Relaxed structures from a DFT study of a 4-layer stack of H-MoTe2 in AbA BaB AbA BaB stacking; sites lettered from the bottom, anions in capitals

They can include metastable forms, forms that only their symmetry keeps from distorting, and reference structures, such as a clean host or a free molecule. Many lattices were held, and may come from another functional.

A free-standing sheet (4 Mo and 8 Te atoms), relaxed in r2SCAN+rVV10:
12
Lattice="3.0624 -1.7681 0 3.0624 1.7681 0 0 0 38" pbc="T T F"
Te 0 0 6.511
Mo 2.042 0 8.308
Te 0 0 10.109
Te 2.042 0 13.638
Mo 0 0 15.437
Te 2.042 0 17.237
Te 0 0 20.763
Mo 2.042 0 22.563
Te 0 0 24.362
Te 2.042 0 27.891
Mo 0 0 29.692
Te 2.042 0 31.489

A free-standing sheet (4 Mo and 8 Te atoms), relaxed in rev-vdW-DF2:
12
Lattice="3.0509 -1.7614 0 3.0509 1.7614 0 0 0 39" pbc="T T F"
Te 0 0 7.117
Mo 2.034 0 8.932
Te 0 0 10.752
Te 2.034 0 14.157
Mo 0 0 15.976
Te 2.034 0 17.795
Te 0 0 21.205
Mo 2.034 0 23.024
Te 0 0 24.843
Te 2.034 0 28.248
Mo 0 0 30.068
Te 2.034 0 31.883

A free-standing sheet (4 Mo and 8 Te atoms), relaxed in optB86b-vdW:
12
Lattice="3.047 -1.7592 0 3.047 1.7592 0 0 0 39" pbc="T T F"
Te 0 0 7.108
Mo 2.031 0 8.924
Te 0 0 10.744
Te 2.031 0 14.153
Mo 0 0 15.973
Te 2.031 0 17.793
Te 0 0 21.207
Mo 2.031 0 23.027
Te 0 0 24.847
Te 2.031 0 28.256
Mo 0 0 30.076
Te 2.031 0 31.892

A free-standing sheet (4 Mo and 8 Te atoms), relaxed in LDA:
12
Lattice="3.0005 -1.7324 0 3.0005 1.7324 0 0 0 39" pbc="T T F"
Te 0 0 7.353
Mo 2 0 9.152
Te 0 0 10.958
Te 2 0 14.243
Mo 0 0 16.047
Te 2 0 17.852
Te 0 0 21.148
Mo 2 0 22.953
Te 0 0 24.757
Te 2 0 28.042
Mo 0 0 29.848
Te 2 0 31.647
